Relaxed structures from a DFT study of F on O's site in amorphous In-Ga-Zn oxide (In:Ga:Zn = 1:2:1)

They can include metastable forms and reference structures, such as a clean host or a free molecule. Learned potentials proposed many of the starting structures, and made any amorphous part.

A periodic cell (FGa36In18O98Zn18, charge +1), relaxed in r2SCAN:
171
Lattice="12.8322 0 0 0 12.8322 0 0 0 12.8322" pbc="T T T"
Ga 2.232 12.132 0.01
Zn 7.54 1.473 0.052
Zn 2.093 2.287 0.067
O 6.754 8.015 0.147
O 11.864 9.081 0.314
O 9.53 7.075 0.421
O 8.758 10.157 0.44
O 10.615 12.457 0.596
O 4.566 0.17 0.718
O 5.859 10.365 0.671
O 7.712 12.519 0.73
O 12.447 6.29 0.755
O 6.344 2.767 0.927
Ga 10.111 2.759 0.918
O 4.298 8.098 0.856
O 4.285 5.295 1.101
O 1.536 3.686 1.166
O 1.608 7.77 1.223
O 2.932 10.775 1.186
In 12.471 0.12 1.385
O 1.68 0.654 1.391
O 11.772 2.183 1.425
O 7.32 5.508 1.387
Ga 7.364 9.392 1.379
Ga 4.631 11.369 1.604
Ga 9.224 11.719 1.604
Zn 5.05 1.619 1.972
In 5.599 6.814 1.955
Ga 7.324 3.808 2.135
Ga 2.246 9.302 2.06
Ga 11.827 9.462 2.099
Ga 0.065 3.419 2.214
Zn 8.864 6.57 2.219
Zn 3.139 4.224 2.288
O 8.958 2.939 2.361
In 0.311 6.567 2.732
O 7.369 8.006 2.705
O 10.581 10.725 2.679
O 3.706 2.519 2.948
O 0.644 9.866 2.884
O 7.596 10.571 2.932
O 8.759 0.166 2.99
O 12.112 4.781 3.125
O 11.479 7.914 3.053
Zn 2.167 1.34 3.15
O 2.06 5.397 3.449
O 4.854 11.128 3.427
O 3.244 8.74 3.515
O 12.354 12.813 3.462
O 5.931 0.806 3.664
Ga 7.237 12.242 3.741
O 0.648 2.515 3.838
O 6.522 3.787 3.768
O 4.861 6.226 3.817
Ga 9.262 1.658 3.92
O 9.519 6.04 3.919
Ga 7.592 9.161 4.196
Ga 11.25 11.514 4.241
Zn 3.011 6.91 4.345
Zn 10.7 4.582 4.525
Ga 10.385 7.579 4.482
O 10.703 2.608 4.565
Ga 4.404 9.572 4.641
Ga 12.096 1.382 4.678
O 2.35 0.314 4.775
Zn 0.577 9.305 4.819
Ga 5.869 5.16 4.882
O 0.905 7.353 4.911
In 4.307 12.612 4.857
Ga 6.196 2.218 5.018
In 1.29 4.204 5.018
O 9.144 8.843 5.022
O 10.333 0.069 5.074
O 8.007 1.894 5.275
O 6.116 9.09 5.286
O 11.814 10.313 5.475
O 7.458 11.717 5.477
O 12.434 4.955 5.975
O 3.842 7.986 6.012
O 4.161 10.818 5.993
O 5.597 3.722 6.059
O 6.631 6.388 6.054
O 5.094 1.094 6.224
O 11.121 7.478 6.151
O 2.747 5.349 6.336
Ga 1.71 0.929 6.425
O 12.696 0.946 6.359
O 2.093 2.755 6.43
O 9.498 4.447 6.516
Ga 12.771 6.754 6.505
O 1.355 9.786 6.61
In 9.191 12.208 6.621
Zn 9.007 2.646 6.769
Ga 5.562 7.721 6.772
Zn 9.774 8.818 6.921
Zn 6.721 10.569 6.882
Zn 8.245 5.832 6.992
Ga 2.799 10.677 7.213
Ga 2.825 7.013 7.251
Ga 2.86 3.965 7.543
Zn 11.19 4.483 7.456
O 2.438 12.465 7.522
O 8.662 10.41 7.619
In 12.502 10.421 7.607
O 9.309 1.092 7.853
Ga 5.919 3.602 7.866
O 1.153 7.087 7.939
Ga 5.242 0.608 8.015
O 10.981 11.827 7.98
O 8.747 7.407 8.053
O 6.256 8.92 8.068
In 11.646 0.904 8.335
O 4.394 6.833 8.252
O 6.098 11.841 8.267
O 6.542 1.937 8.35
O 7.107 4.859 8.406
O 11.691 5.991 8.536
O 11.115 9.109 8.507
O 11.602 2.997 8.577
O 4.281 3.679 8.619
O 3.368 9.958 8.827
O 0.882 1.362 8.942
O 1.813 4.295 9.125
Zn 5.213 10.429 9.24
Ga 7.558 8.259 9.254
O 4.079 0.71 9.435
Ga 0.465 3.025 9.448
In 9.824 10.615 9.394
In 10.396 7.309 9.488
O 0.598 11.202 9.498
In 7.997 1.124 9.592
In 2.137 12.695 9.677
O 8.871 3.002 9.897
Ga 8.043 4.588 9.901
In 0.424 5.926 9.903
Ga 4.798 6.911 10.021
O 6.602 7.107 10.332
Zn 3.465 4.012 10.359
O 8.975 8.841 10.399
O 11.248 1.01 10.499
Ga 2.628 9.629 10.528
O 8.801 12.212 10.546
O 9.147 5.845 10.582
In 10.717 3.049 10.859
O 12.628 3.956 10.877
O 6.132 10.046 10.884
O 3.957 8.339 11.022
O 6.582 0.746 11.232
O 4.266 5.59 11.168
O 11.648 7.012 11.197
Ga 12.773 10.694 11.202
O 10.939 10.855 11.168
O 3.036 11.285 11.247
O 0.997 9.159 11.273
In 4.51 0.955 11.462
F 6.929 4.53 11.498
O 1.507 6.591 11.492
Ga 10.31 12.774 11.649
O 2.334 0.84 11.659
O 3.91 2.929 11.905
In 7.193 11.497 11.88
In 7.844 6.544 12.093
O 9.416 1.757 12.344
Ga 5.276 8.986 12.274
Zn 10.109 9.18 12.286
Ga 0.289 7.737 12.487
O 0.43 11.735 12.637
Zn 5.205 4.122 12.684
O 10.312 4.249 12.653
Ga 10.942 5.975 12.658
In 3.114 6.644 12.732

A periodic cell (FGa36In18O98Zn18, charge +1), relaxed in HSE06:
171
Lattice="12.8322 0 0 0 12.8322 0 0 0 12.8322" pbc="T T T"
Zn 7.546 1.472 0.049
Ga 2.218 12.126 0.003
Zn 2.103 2.273 0.082
O 6.772 8.034 0.135
O 11.862 9.083 0.326
O 9.517 7.043 0.436
O 8.763 10.154 0.463
O 10.621 12.456 0.588
O 4.577 0.163 0.715
O 5.853 10.361 0.686
O 7.727 12.513 0.715
O 12.45 6.306 0.761
O 4.321 8.068 0.835
O 6.352 2.762 0.937
Ga 10.117 2.769 0.92
O 4.264 5.296 1.087
O 1.521 3.674 1.168
O 1.614 7.78 1.217
O 2.926 10.771 1.177
In 12.464 0.125 1.385
O 1.666 0.641 1.389
O 11.767 2.181 1.439
O 7.291 5.503 1.412
Ga 7.357 9.4 1.384
Ga 4.62 11.365 1.604
Ga 9.232 11.72 1.596
Zn 5.064 1.604 1.982
In 5.588 6.798 1.954
Ga 7.316 3.803 2.148
Ga 2.234 9.309 2.065
Ga 11.827 9.46 2.108
Ga 0.063 3.414 2.224
Zn 8.828 6.564 2.227
Zn 3.123 4.226 2.281
O 8.955 2.939 2.353
In 0.308 6.562 2.731
O 7.345 8.009 2.7
O 10.588 10.73 2.679
O 3.697 2.512 2.912
O 0.642 9.879 2.884
O 8.763 0.161 2.984
O 7.581 10.566 2.95
Zn 2.162 1.343 3.147
O 12.105 4.784 3.108
O 11.496 7.92 3.067
O 4.823 11.134 3.427
O 2.045 5.387 3.459
O 3.262 8.736 3.493
O 12.347 12.82 3.457
O 5.939 0.79 3.681
O 0.645 2.522 3.849
O 6.52 3.77 3.78
O 4.864 6.198 3.808
Ga 7.257 12.239 3.757
Ga 9.264 1.657 3.907
O 9.529 6.045 3.915
Ga 7.583 9.147 4.194
Ga 11.249 11.521 4.238
Zn 3.019 6.91 4.329
Zn 10.705 4.579 4.515
Ga 10.389 7.576 4.482
O 10.702 2.599 4.555
Ga 4.398 9.577 4.631
Ga 12.095 1.38 4.681
O 2.37 0.33 4.776
Zn 0.567 9.324 4.822
Ga 5.865 5.143 4.888
O 0.917 7.371 4.877
In 4.311 12.604 4.869
Ga 6.208 2.201 5.03
In 1.302 4.196 5.028
O 9.131 8.818 5.021
O 10.332 0.067 5.074
O 8.019 1.893 5.265
O 6.107 9.093 5.282
O 11.803 10.327 5.479
O 7.48 11.728 5.49
O 12.457 4.969 5.965
O 3.84 7.97 6.002
O 4.125 10.811 5.979
O 5.618 3.704 6.068
O 6.617 6.375 6.058
O 11.147 7.482 6.14
O 5.105 1.077 6.231
O 2.754 5.334 6.341
Ga 1.71 0.925 6.417
O 12.7 0.945 6.357
O 2.083 2.752 6.443
O 9.516 4.446 6.523
Ga 12.806 6.77 6.457
O 1.333 9.815 6.618
In 9.207 12.217 6.627
Zn 9.033 2.641 6.749
Ga 5.557 7.723 6.762
Zn 9.784 8.813 6.917
Zn 6.747 10.569 6.887
Zn 8.238 5.816 6.994
Ga 2.83 7 7.244
Ga 2.786 10.685 7.219
Zn 11.213 4.509 7.454
O 2.438 12.474 7.526
Ga 2.851 3.96 7.552
O 8.684 10.423 7.615
In 12.49 10.426 7.614
O 9.303 1.093 7.857
Ga 5.92 3.585 7.875
O 1.152 7.077 7.905
Ga 5.243 0.592 8.025
O 8.767 7.393 8.048
O 10.987 11.838 7.99
O 6.273 8.91 8.057
In 11.654 0.904 8.342
O 4.391 6.852 8.252
O 6.074 11.818 8.253
O 6.533 1.923 8.375
O 7.12 4.827 8.413
O 11.111 9.117 8.509
O 11.612 2.99 8.553
O 4.279 3.678 8.614
O 11.687 5.978 8.59
O 3.355 9.957 8.825
O 0.869 1.35 8.971
O 1.807 4.289 9.129
Ga 7.574 8.238 9.231
Zn 5.209 10.408 9.237
O 4.085 0.688 9.447
Ga 0.459 3.023 9.432
In 9.823 10.619 9.39
In 10.406 7.317 9.494
O 0.596 11.21 9.49
In 8.009 1.139 9.598
In 2.139 12.696 9.68
O 8.872 3.007 9.93
Ga 8.043 4.59 9.917
In 0.41 5.906 9.934
Ga 4.793 6.931 10.018
O 6.597 7.126 10.324
Zn 3.481 4.023 10.357
O 8.974 8.847 10.378
O 11.229 1.019 10.495
Ga 2.618 9.628 10.525
O 8.798 12.219 10.545
O 9.13 5.866 10.578
In 10.723 3.045 10.866
O 12.624 3.94 10.864
O 6.11 10.082 10.905
O 3.962 8.359 11.017
O 6.581 0.75 11.231
O 4.248 5.614 11.155
O 11.638 7.016 11.212
Ga 12.777 10.707 11.19
O 10.94 10.861 11.155
O 3.002 11.284 11.239
O 0.985 9.165 11.265
In 4.512 0.958 11.464
F 6.925 4.561 11.505
O 1.5 6.602 11.493
Ga 10.302 12.783 11.648
O 2.351 0.834 11.665
O 3.924 2.926 11.895
In 7.183 11.515 11.875
In 7.853 6.582 12.076
Ga 5.285 8.99 12.276
Zn 10.123 9.225 12.285
O 9.424 1.762 12.356
Ga 0.287 7.747 12.491
O 10.344 4.244 12.649
O 0.417 11.747 12.629
Zn 5.205 4.112 12.701
Ga 10.943 5.982 12.673
In 3.113 6.651 12.721

A periodic cell (FGa36In18O98Zn18, charge -1), relaxed in r2SCAN:
171
Lattice="12.8322 0 0 0 12.8322 0 0 0 12.8322" pbc="T T T"
Ga 2.227 12.15 0.038
Zn 7.447 1.422 0.135
Zn 2.031 2.314 0.095
O 6.706 7.962 0.169
O 9.413 7.04 0.267
O 11.805 9.08 0.327
O 8.73 10.125 0.433
O 12.242 6.283 0.503
O 10.579 12.413 0.61
O 5.824 10.335 0.671
O 4.502 0.185 0.769
O 7.642 12.465 0.828
Ga 10.049 2.688 0.902
O 4.24 8.102 0.869
O 6.289 2.763 0.981
O 4.269 5.286 1.052
O 1.413 3.701 1.201
O 1.526 7.735 1.184
O 2.907 10.763 1.2
In 12.43 0.051 1.424
O 1.629 0.669 1.419
Ga 7.331 9.358 1.366
O 11.682 2.075 1.485
O 7.263 5.486 1.597
Ga 4.612 11.358 1.605
Ga 9.203 11.67 1.632
Zn 4.984 1.642 2.029
In 5.547 6.804 1.992
Ga 2.251 9.244 2.034
Zn 8.88 6.553 2.135
Ga 11.883 9.427 2.117
Ga 7.262 3.763 2.226
Zn 3.07 4.265 2.237
Ga 12.805 3.302 2.255
O 8.914 2.911 2.387
In 0.211 6.387 2.378
O 7.351 8.005 2.705
O 10.617 10.68 2.698
O 3.621 2.575 2.947
O 0.689 9.831 2.93
O 7.627 10.576 2.917
O 8.799 0.145 3.036
O 11.996 4.726 3.025
O 11.662 7.861 3.116
Zn 2.124 1.347 3.174
O 1.931 5.477 3.398
O 4.858 11.125 3.424
O 3.274 8.713 3.481
O 12.375 12.776 3.509
O 5.931 0.823 3.684
Ga 7.232 12.247 3.723
O 4.81 6.145 3.844
O 9.548 6.061 3.85
Ga 9.246 1.677 3.932
O 0.611 2.515 3.895
O 6.464 3.735 3.864
Ga 7.615 9.158 4.178
Zn 2.985 6.905 4.296
Ga 11.263 11.47 4.272
Zn 10.68 4.579 4.515
Ga 10.428 7.561 4.456
O 10.702 2.595 4.576
Ga 12.06 1.331 4.743
Ga 4.412 9.55 4.658
O 2.364 0.335 4.794
Zn 0.626 9.237 4.884
In 4.322 12.619 4.85
In 1.274 4.249 5.027
Ga 5.844 5.147 4.97
O 9.197 8.862 4.957
O 10.38 0.036 5.127
Ga 6.212 2.22 5.123
O 8.025 1.863 5.327
O 6.153 9.124 5.267
O 1.198 7.416 5.45
O 11.841 10.261 5.487
O 7.444 11.76 5.475
O 12.382 4.98 5.915
O 3.892 8.069 5.953
O 4.179 10.842 5.985
O 6.605 6.4 6.114
O 11.126 7.508 6.129
O 5.056 1.123 6.232
O 5.704 3.744 6.209
O 2.77 5.364 6.28
O 12.723 0.939 6.411
Ga 1.737 0.978 6.44
O 2.102 2.803 6.443
O 9.424 4.445 6.507
O 1.385 9.927 6.642
Ga 12.691 6.736 6.716
In 9.149 12.271 6.654
Ga 5.515 7.719 6.833
Zn 6.69 10.589 6.85
Zn 8.931 2.659 6.88
Zn 9.771 8.863 6.876
Ga 2.649 7.143 7.026
Zn 8.182 5.801 7.14
Ga 2.845 10.77 7.241
Zn 11.128 4.462 7.405
Ga 2.927 4.027 7.522
O 8.652 10.442 7.61
In 12.501 10.463 7.616
O 2.541 12.569 7.552
O 9.303 1.108 7.927
Ga 5.21 0.651 8.035
Ga 6.009 3.653 8.049
O 8.718 7.457 8.04
O 6.24 8.976 8.046
O 10.974 11.85 7.998
O 1.185 7.138 8.11
O 4.27 6.9 8.165
O 6.034 11.862 8.236
O 6.579 1.916 8.321
In 11.632 0.914 8.411
O 11.754 6.025 8.364
O 11.61 3.021 8.538
O 11.109 9.126 8.459
O 4.303 3.699 8.637
O 7.196 4.89 8.617
O 3.373 10.033 8.854
O 0.865 1.39 8.995
O 1.841 4.321 9.077
Ga 7.537 8.319 9.262
Zn 5.228 10.452 9.259
Ga 0.48 3.087 9.405
In 10.389 7.281 9.388
In 9.821 10.621 9.403
O 4.083 0.81 9.484
O 0.602 11.268 9.505
In 7.946 1.175 9.707
In 2.156 12.743 9.71
In 0.476 5.997 9.841
O 8.814 3.016 9.943
Ga 4.724 6.961 9.922
Ga 7.936 4.587 10.301
O 6.49 7.251 10.287
Zn 3.479 4.009 10.363
O 8.991 8.845 10.376
O 11.203 1.114 10.549
O 9.687 5.548 10.493
Ga 2.612 9.672 10.539
O 8.768 12.218 10.563
In 10.692 3.22 10.754
O 12.639 4.07 10.795
F 6.267 3.483 10.927
O 6.136 10.045 10.894
O 11.699 7.178 11.033
O 3.91 8.363 11.024
O 4.248 5.636 11.105
O 10.934 10.926 11.15
Ga 12.748 10.742 11.2
O 6.52 0.651 11.303
O 0.978 9.213 11.272
O 3.03 11.316 11.271
In 4.491 1.061 11.515
O 1.496 6.621 11.485
Ga 10.264 -0.001 11.67
O 2.308 0.852 11.693
In 7.193 11.476 11.919
O 3.758 2.988 11.996
In 7.584 6.278 12.161
Ga 10.755 5.942 12.288
Ga 5.274 8.949 12.252
Zn 10.018 9.022 12.297
O 9.29 1.671 12.391
Ga 0.208 7.757 12.386
Zn 5.247 4.137 12.572
O 10.348 4.152 12.679
In 3.117 6.658 12.674
O 0.426 11.725 12.671

A periodic cell (FGa36In18O98Zn18, charge -1), relaxed in HSE06:
171
Lattice="12.8322 0 0 0 12.8322 0 0 0 12.8322" pbc="T T T"
Ga 2.215 12.141 0.039
Zn 7.442 1.411 0.132
Zn 2.041 2.301 0.103
O 6.739 7.982 0.153
O 9.425 7.023 0.263
O 11.796 9.078 0.333
O 12.247 6.29 0.497
O 8.739 10.116 0.461
O 10.588 12.423 0.605
O 5.812 10.325 0.682
O 4.5 0.167 0.771
O 4.276 8.059 0.843
O 7.65 12.447 0.814
Ga 10.055 2.688 0.888
O 6.291 2.748 0.999
O 4.252 5.28 1.042
O 1.407 3.69 1.202
O 1.524 7.744 1.19
O 2.892 10.75 1.199
In 12.428 0.063 1.423
O 1.621 0.662 1.419
Ga 7.319 9.373 1.375
O 11.68 2.08 1.489
O 7.246 5.477 1.594
Ga 4.595 11.343 1.609
Ga 9.215 11.673 1.616
Zn 4.99 1.618 2.039
In 5.541 6.784 1.985
Zn 8.853 6.552 2.136
Ga 2.221 9.253 2.056
Ga 11.876 9.424 2.121
Ga 7.259 3.757 2.228
Zn 3.054 4.265 2.238
Ga 12.805 3.302 2.258
O 8.914 2.912 2.371
In 0.206 6.388 2.367
O 7.331 8.004 2.698
O 10.62 10.684 2.699
O 3.618 2.567 2.923
O 0.67 9.832 2.949
O 7.603 10.571 2.94
O 8.805 0.142 3.025
O 12.003 4.732 3.015
O 11.661 7.857 3.111
Zn 2.117 1.355 3.174
O 1.915 5.478 3.405
O 4.814 11.122 3.429
O 3.278 8.706 3.468
O 12.371 12.785 3.503
O 5.937 0.798 3.7
Ga 7.26 12.245 3.746
O 4.818 6.125 3.833
O 9.559 6.065 3.839
Ga 9.245 1.683 3.906
O 0.606 2.526 3.9
O 6.463 3.725 3.863
Ga 7.602 9.142 4.178
Zn 2.992 6.902 4.29
Ga 11.268 11.475 4.268
Zn 10.688 4.578 4.503
Ga 10.431 7.558 4.455
O 10.698 2.589 4.561
Ga 12.054 1.331 4.744
Ga 4.399 9.552 4.655
O 2.38 0.351 4.795
Zn 0.609 9.245 4.914
In 4.321 12.608 4.863
In 1.272 4.252 5.031
Ga 5.846 5.136 4.969
O 9.18 8.834 4.958
O 10.384 0.034 5.124
Ga 6.217 2.206 5.123
O 8.031 1.868 5.301
O 6.143 9.133 5.267
O 1.211 7.427 5.47
O 11.828 10.281 5.501
O 7.481 11.769 5.493
O 12.395 4.993 5.912
O 3.895 8.057 5.94
O 4.138 10.837 5.977
O 6.596 6.393 6.111
O 11.151 7.524 6.117
O 5.067 1.108 6.236
O 5.731 3.731 6.207
O 2.769 5.356 6.281
Ga 1.73 0.981 6.428
O 12.72 0.954 6.411
O 2.092 2.806 6.443
O 9.437 4.445 6.511
Ga 12.705 6.742 6.718
O 1.362 9.948 6.666
In 9.184 12.27 6.664
Zn 8.953 2.651 6.841
Ga 5.516 7.726 6.822
Zn 9.785 8.861 6.875
Zn 6.722 10.593 6.86
Ga 2.656 7.135 7.019
Zn 8.176 5.791 7.142
Ga 2.829 10.782 7.254
Zn 11.141 4.483 7.404
Ga 2.916 4.024 7.524
O 8.681 10.453 7.618
In 12.492 10.476 7.635
O 2.519 12.579 7.554
O 9.298 1.111 7.92
Ga 5.211 0.638 8.042
Ga 6.012 3.639 8.049
O 8.74 7.443 8.043
O 6.264 8.969 8.036
O 10.984 11.867 8.018
O 1.202 7.12 8.112
O 4.276 6.922 8.158
O 6.011 11.844 8.223
O 6.566 1.904 8.349
In 11.632 0.925 8.427
O 11.769 6.044 8.364
O 11.613 3.026 8.526
O 11.111 9.136 8.468
O 4.304 3.697 8.618
O 7.203 4.869 8.618
O 3.363 10.039 8.857
O 0.844 1.39 9.027
O 1.843 4.313 9.077
Ga 7.554 8.303 9.248
Zn 5.228 10.432 9.255
Ga 0.475 3.096 9.396
In 10.404 7.283 9.391
In 9.826 10.621 9.415
O 4.078 0.785 9.488
O 0.61 11.272 9.511
In 7.955 1.184 9.711
In 2.147 12.75 9.712
In 0.488 6.004 9.842
Ga 4.718 6.979 9.917
O 8.805 3.016 9.977
Ga 7.943 4.599 10.307
O 6.481 7.273 10.275
Zn 3.509 4.011 10.354
O 8.997 8.844 10.367
O 11.18 1.148 10.546
O 9.717 5.536 10.478
Ga 2.607 9.68 10.542
O 8.759 12.229 10.56
In 10.693 3.247 10.731
O 12.633 4.093 10.769
O 6.126 10.072 10.909
F 6.268 3.519 10.958
O 11.704 7.177 11.032
O 3.916 8.383 11.019
O 4.227 5.656 11.086
O 10.944 10.979 11.129
Ga 12.749 10.756 11.203
O 6.509 0.653 11.302
O 0.97 9.224 11.272
O 3.014 11.319 11.274
In 4.479 1.032 11.514
O 1.496 6.637 11.488
Ga 10.263 0.012 11.665
O 2.308 0.839 11.696
In 7.189 11.489 11.911
O 3.762 2.962 11.978
In 7.59 6.301 12.148
Ga 5.292 8.944 12.246
Ga 10.769 5.931 12.276
Zn 9.992 8.966 12.341
O 9.282 1.662 12.406
Ga 0.207 7.766 12.386
Zn 5.23 4.098 12.605
O 10.37 4.143 12.664
In 3.121 6.66 12.659
O 0.418 11.725 12.683
